Relaxed surfaces of TlBiSe2 (R-3m)

Miller indices refer to the conventional cell with roughly a = 4.2 Å, c = 22.3 Å. A slab's termination, or an adsorbate's site, needn't be the most stable one. Unless it was free, the lattice is the bulk crystal's, which may come from another functional.

A (0001) slab (4 Bi, 8 Se and 4 Tl atoms), relaxed in r2SCAN+rVV10:
16
Lattice="4.2482 0 0 0 7.358 0 0 0 29.5496" pbc="T T F"
Tl 0 0.02 7.545
Se 2.124 6.147 9.333
Se 0 2.439 9.357
Bi 2.124 1.249 10.94
Bi 0 4.906 11.065
Se 2.124 3.704 12.65
Se 0 7.321 12.666
Tl 0 2.404 14.797
Tl 2.124 6.18 14.753
Se 2.124 1.264 16.884
Se 0 4.88 16.9
Bi 2.124 3.678 18.485
Bi 0 7.335 18.61
Se 0 2.437 20.216
Se 2.124 6.145 20.193
Tl 2.124 1.206 22.005

A (0001) slab (2 Bi, 4 Se and 2 Tl atoms), relaxed in r2SCAN+rVV10 with the first 3 atoms held:
8
Lattice="4.2482 0 0 -2.1241 3.679 0 0 0 27.4274" pbc="T T F"
Bi 2.124 1.226 11.002
Se 0 0 12.653
Tl 0 2.453 14.775
Tl 0 0 7.382
Se 0 2.453 9.15
Se 2.124 1.226 16.504
Bi 0 0 18.392
Se 0 2.453 19.87

A (10-14) slab (5 Bi, 10 Se and 5 Tl atoms), relaxed in r2SCAN+rVV10:
20
Lattice="4.2482 0 0 0 8.9993 0 0 0 27.055" pbc="T T F"
Tl 2.124 2.977 7.314
Se 0 5.464 7.417
Se 0 0.568 7.486
Bi 2.124 7.4 7.57
Bi 0 0.672 10.322
Se 2.124 7.567 10.313
Se 2.124 2.683 10.53
Tl 0 5.09 10.491
Se 0 0.451 13.307
Bi 2.124 2.494 13.527
Tl 2.124 6.994 13.527
Se 0 4.538 13.748
Se 2.124 2.305 16.525
Tl 0 8.897 16.564
Bi 0 4.316 16.733
Se 2.124 6.421 16.742
Bi 2.124 6.588 19.485
Se 0 4.421 19.569
Se 0 8.523 19.638
Tl 2.124 2.012 19.741

A (10-17) slab (12 Bi, 24 Se and 12 Tl atoms), relaxed in r2SCAN+rVV10:
48
Lattice="8.4963 0 0 -2.1241 11.4287 0 0 0 29.0325" pbc="T T F"
Tl 6.374 11.216 7.439
Se -0.044 9.129 8.078
Se 4.294 9.13 8.077
Bi 2.122 6.993 8.705
Bi 6.375 7.189 8.662
Se 0.032 5.125 8.963
Se 4.214 5.128 8.974
Tl 2.131 2.873 9.578
Tl 6.368 2.896 9.662
Se 4.255 0.478 10.45
Se -0.007 0.488 10.472
Bi 0.015 9.945 10.809
Bi 4.234 9.943 10.802
Se 2.118 7.862 11.312
Se 6.377 7.871 11.318
Tl -0.018 5.47 12.088
Tl 4.266 5.479 12.096
Se 2.124 3.149 12.816
Se 6.374 3.145 12.824
Bi 4.258 1.146 13.271
Bi -0.011 1.154 13.37
Se -0.007 10.571 13.727
Se 4.254 10.571 13.73
Tl 2.117 8.285 14.524
Tl 6.38 8.296 14.509
Se 0.007 6.01 15.305
Se 4.242 6.009 15.302
Bi 2.135 3.998 15.663
Bi 6.363 4.006 15.761
Se 0 2.002 16.217
Se 4.247 2.006 16.208
Tl 0.018 11.111 16.944
Tl 4.23 11.101 16.937
Se 2.119 8.709 17.715
Se 6.378 8.719 17.72
Bi -0.015 6.636 18.224
Bi 4.263 6.637 18.23
Se 2.131 4.664 18.561
Se 6.365 4.674 18.583
Tl 4.253 2.256 19.37
Tl -0.007 2.279 19.454
Se 2.092 0.027 20.069
Se 6.406 0.024 20.059
Bi 6.375 9.587 20.328
Bi 2.121 9.392 20.37
Se 0.044 7.452 20.955
Se 4.203 7.45 20.955
Tl 2.122 5.364 21.593

A (1 0 -1 10) slab (7 Bi, 14 Se and 7 Tl atoms), relaxed in r2SCAN+rVV10:
28
Lattice="4.2482 0 0 0 14.3984 0 0 0 27.5526" pbc="T T F"
Se 0 2.792 7.285
Bi 2.124 1.006 8.172
Tl 0 8.155 8.278
Se 0 13.466 8.948
Se 2.124 6.138 9.14
Bi 0 4.113 9.747
Tl 2.124 11.392 9.786
Se 2.124 2.262 10.639
Se 0 9.051 11.149
Bi 2.124 7.132 11.913
Tl 0 14.385 11.858
Se 0 5.202 12.569
Se 2.124 12.202 12.911
Tl 2.124 3.133 13.776
Bi 0 10.333 13.776
Se 2.124 8.463 14.642
Se 0 1.065 14.984
Bi 2.124 13.534 15.64
Tl 0 6.28 15.695
Se 0 11.615 16.403
Se 2.124 4.005 16.914
Bi 0 2.154 17.806
Tl 2.124 9.274 17.767
Se 2.124 0.129 18.412
Se 0 7.199 18.604
Tl 0 12.51 19.274
Bi 2.124 5.261 19.381
Se 0 3.475 20.267
